Relaxed crystal structures

Ba2HgSe3 (Pnma), relaxed in r2SCAN+rVV10:
{"group": "Pnma", "cell": {"a": 9.248, "b": 4.506, "c": 17.935}, "sites": [["Ba", "4c", 0.4249, 0.25, 0.7144], ["Ba", "4c", 0.2539, 0.25, 0.4618], ["Hg", "4c", 0.3716, 0.25, 0.1349], ["Se", "4c", 0.3085, 0.25, 0.2798], ["Se", "4c", 0.1127, 0.25, 0.0709], ["Se", "4c", 0.9854, 0.25, 0.5964]]}

Cs2HgGeSe4 (C2/c), relaxed in r2SCAN+rVV10:
{"group": "C2/c", "cell": {"a": 11.585, "b": 11.282, "c": 16.959, "beta": 101.72}, "sites": [["Cs", "8f", 0.4643, 0.1871, 0.0926], ["Cs", "8f", 0.2168, 0.0556, 0.6109], ["Hg", "8f", 0.3973, 0.1769, 0.8214], ["Ge", "8f", 0.142, 0.066, 0.3386], ["Se", "4e", 0, 0.9411, 0.25], ["Se", "4e", 0, 0.4789, 0.25], ["Se", "8f", 0.239, 0.4248, 0.08], ["Se", "8f", 0.2576, 0.1751, 0.2665], ["Se", "8f", 0.4534, 0.3227, 0.5767]]}

CsHgGaSe3 (C2/c), relaxed in r2SCAN+rVV10:
{"group": "C2/c", "cell": {"a": 11.385, "b": 11.385, "c": 23.006, "beta": 97.04}, "sites": [["Cs", "8f", 0.6679, 0.4366, 0.4279], ["Cs", "8f", 0.4209, 0.1894, 0.4286], ["Hg", "4e", 0, 0.0708, 0.25], ["Hg", "4e", 0, 0.5565, 0.25], ["Hg", "8f", 0.2428, 0.3137, 0.2494], ["Ga", "8f", 0.7814, 0.0621, 0.3757], ["Ga", "8f", 0.0325, 0.3127, 0.3783], ["Se", "8f", 0.8976, 0.9333, 0.3232], ["Se", "8f", 0.8898, 0.4433, 0.3273], ["Se", "8f", 0.6392, 0.1917, 0.3238], ["Se", "8f", 0.1498, 0.1832, 0.3267], ["Se", "8f", 0.6736, 0.9381, 0.4401], ["Se", "8f", 0.9218, 0.1864, 0.4396]]}

CsHgInSe3 (C2/c), relaxed in r2SCAN+rVV10:
{"group": "C2/c", "cell": {"a": 11.795, "b": 11.795, "c": 23.048, "beta": 97.32}, "sites": [["Cs", "8f", 0.6677, 0.437, 0.4236], ["Cs", "8f", 0.4189, 0.1883, 0.4237], ["Hg", "4e", 0, 0.0662, 0.25], ["Hg", "4e", 0, 0.5601, 0.25], ["Hg", "8f", 0.2467, 0.3132, 0.2498], ["In", "8f", 0.782, 0.0626, 0.3779], ["In", "8f", 0.0325, 0.3127, 0.379], ["Se", "8f", 0.9022, 0.9284, 0.3216], ["Se", "8f", 0.8839, 0.4473, 0.3224], ["Se", "8f", 0.6338, 0.197, 0.3218], ["Se", "8f", 0.1527, 0.1783, 0.3222], ["Se", "8f", 0.6747, 0.9378, 0.4475], ["Se", "8f", 0.9241, 0.1875, 0.4473]]}

CsHgGaS3 (C2/c), relaxed in r2SCAN+rVV10:
{"group": "C2/c", "cell": {"a": 10.904, "b": 10.904, "c": 22.128, "beta": 97.05}, "sites": [["Cs", "8f", 0.6683, 0.4369, 0.4277], ["Cs", "8f", 0.4204, 0.1888, 0.4281], ["Hg", "4e", 0, 0.069, 0.25], ["Hg", "4e", 0, 0.5574, 0.25], ["Hg", "8f", 0.2441, 0.3132, 0.2497], ["Ga", "8f", 0.7816, 0.0624, 0.376], ["Ga", "8f", 0.0323, 0.3127, 0.3783], ["S", "8f", 0.8953, 0.9357, 0.3234], ["S", "8f", 0.892, 0.4406, 0.327], ["S", "8f", 0.6416, 0.1894, 0.3237], ["S", "8f", 0.1471, 0.1854, 0.3267], ["S", "8f", 0.673, 0.9384, 0.4379], ["S", "8f", 0.9213, 0.1867, 0.4376]]}

CsHgGaTe3 (C2/c), relaxed in r2SCAN+rVV10:
{"group": "C2/c", "cell": {"a": 12.254, "b": 12.254, "c": 24.407, "beta": 97.26}, "sites": [["Cs", "8f", 0.6679, 0.4358, 0.4269], ["Cs", "8f", 0.4209, 0.1887, 0.4276], ["Hg", "4e", 0, 0.0684, 0.25], ["Hg", "4e", 0, 0.556, 0.25], ["Hg", "8f", 0.2437, 0.3122, 0.2495], ["Ga", "8f", 0.782, 0.0616, 0.3757], ["Ga", "8f", 0.0329, 0.3119, 0.3778], ["Te", "8f", 0.8992, 0.9307, 0.3222], ["Te", "8f", 0.8879, 0.4437, 0.3253], ["Te", "8f", 0.6374, 0.1927, 0.3227], ["Te", "8f", 0.1509, 0.1805, 0.3248], ["Te", "8f", 0.6747, 0.9373, 0.4422], ["Te", "8f", 0.9233, 0.1859, 0.4418]]}

Cs4Hg3ZnGa4Te12 (C2/c), relaxed in r2SCAN+rVV10:
{"group": "C2/c", "cell": {"a": 12.19, "b": 12.209, "c": 24.223, "beta": 97.23}, "sites": [["Cs", "8f", 0.6687, 0.4363, 0.4273], ["Cs", "8f", 0.4129, 0.1952, 0.4254], ["Zn", "4e", 0, 0.069, 0.25], ["Hg", "4e", 0, 0.5555, 0.25], ["Hg", "8f", 0.2456, 0.3131, 0.2479], ["Ga", "8f", 0.7856, 0.0598, 0.3748], ["Ga", "8f", 0.0354, 0.3082, 0.3764], ["Te", "8f", 0.9044, 0.9368, 0.3167], ["Te", "8f", 0.8896, 0.4439, 0.327], ["Te", "8f", 0.6365, 0.1911, 0.3247], ["Te", "8f", 0.1453, 0.1755, 0.3187], ["Te", "8f", 0.683, 0.9286, 0.4411], ["Te", "8f", 0.9279, 0.1823, 0.4421]]}
